Relaxed structures: Fm-3m SrS(100) on F-43m ZnTe(110)

3 cells of SrS(100) on 2 of ZnTe(110), with [011] along [1-10]; the film is strained by +1.0% and −4.8% in the plane and +0.8% along its normal. The learned potential PET-MAD placed the film on the substrate, for up to three pairs of terminations. DFT then relaxed up to 6 Å on each side of the interface, with the rest of the substrate held and the rest of the film rigid, and the same atoms of each slab alone.

The interface (18 S, 18 Sr, 18 Te and 18 Zn atoms), relaxed in r2SCAN+rVV10:
72
Lattice="4.303 0 0 0 12.1707 0 0 0 50.4" pbc="T T F"
Te 2.148 4.4 7.431
Te 2.148 10.485 7.431
Zn 4.298 5.62 8.159
Zn 4.298 11.705 8.159
Zn 2.15 3.059 9.691
Zn 2.15 9.144 9.691
Te 4.3 1.528 9.796
Te 4.3 7.613 9.796
Te 2.152 4.547 11.899
Zn 0.001 6.075 11.943
Te 2.152 10.633 11.899
Zn 0.001 12.16 11.943
Te 0 1.521 14.066
Zn 2.151 3.043 14.066
Te 0 7.607 14.066
Zn 2.151 9.128 14.066
Zn 0 0 16.217
Te 2.151 4.564 16.217
Zn 0 6.085 16.217
Te 2.151 10.649 16.217
Te 0 1.521 18.369
Zn 2.151 3.043 18.369
Te 0 7.607 18.369
Zn 2.151 9.128 18.369
Te 2.149 4.636 20.455
Te 2.151 10.608 20.529
Zn 4.302 12.121 20.463
Zn 4.301 6.161 20.611
Te 4.3 1.58 22.53
Zn 2.149 3.097 22.551
Zn 2.148 9.046 22.669
Te 4.299 7.557 22.872
Zn 4.299 11.807 24.174
Te 2.148 4.457 24.717
Te 2.148 10.602 24.862
Zn 4.299 5.887 25.139
S 4.3 6.502 27.445
Sr 2.148 8.598 27.758
Sr 2.148 0.365 27.913
Sr 2.148 4.338 27.901
S 4.3 2.372 27.954
S 4.3 10.527 28.028
S 2.148 8.436 30.818
S 2.148 0.364 30.927
Sr 4.299 2.375 30.902
S 2.148 4.455 30.871
Sr 4.299 6.459 30.879
Sr 4.299 10.504 30.911
Sr 2.148 0.361 33.908
S 4.299 2.389 33.908
Sr 2.148 4.418 33.908
S 4.299 6.446 33.908
Sr 2.148 8.475 33.908
S 4.299 10.503 33.908
S 2.148 0.361 36.944
Sr 4.299 2.389 36.944
S 2.148 4.418 36.944
Sr 4.299 6.446 36.944
S 2.148 8.475 36.944
Sr 4.299 10.503 36.944
Sr 2.152 0.365 39.98
S 0 2.395 39.962
Sr 2.152 4.422 39.98
S 0 6.452 39.962
Sr 2.152 8.479 39.98
S 0 10.509 39.962
Sr 0 2.393 42.941
Sr 0 6.45 42.941
Sr 0 10.506 42.941
S 2.151 0.365 42.985
S 2.151 4.422 42.985
S 2.151 8.479 42.985

The strained slab of Fm-3m SrS(100) alone (18 S and 18 Sr atoms), relaxed in r2SCAN+rVV10:
36
Lattice="4.303 0 0 0 12.1707 0 0 0 28.8" pbc="T T F"
S 4.302 2.387 6.842
S 4.302 6.444 6.842
S 4.302 10.501 6.842
Sr 2.151 0.358 6.887
Sr 2.151 4.415 6.887
Sr 2.151 8.472 6.887
Sr 4.3 2.386 9.845
Sr 4.3 6.443 9.845
Sr 4.3 10.499 9.845
S 2.147 0.359 9.864
S 2.147 4.415 9.864
S 2.147 8.472 9.864
Sr 2.147 0.355 12.882
S 4.299 2.384 12.882
Sr 2.147 4.412 12.882
S 4.299 6.441 12.882
Sr 2.147 8.469 12.882
S 4.299 10.498 12.882
S 2.147 0.355 15.917
Sr 4.299 2.384 15.917
S 2.147 4.412 15.917
Sr 4.299 6.441 15.917
S 2.147 8.469 15.917
Sr 4.299 10.498 15.917
S 4.303 2.389 18.936
S 4.303 6.446 18.936
S 4.303 10.503 18.936
Sr 2.151 0.359 18.954
Sr 2.151 4.416 18.954
Sr 2.151 8.473 18.954
Sr 4.302 2.387 21.914
Sr 4.302 6.444 21.914
Sr 4.302 10.501 21.914
S 2.151 0.36 21.958
S 2.151 4.417 21.958
S 2.151 8.474 21.958
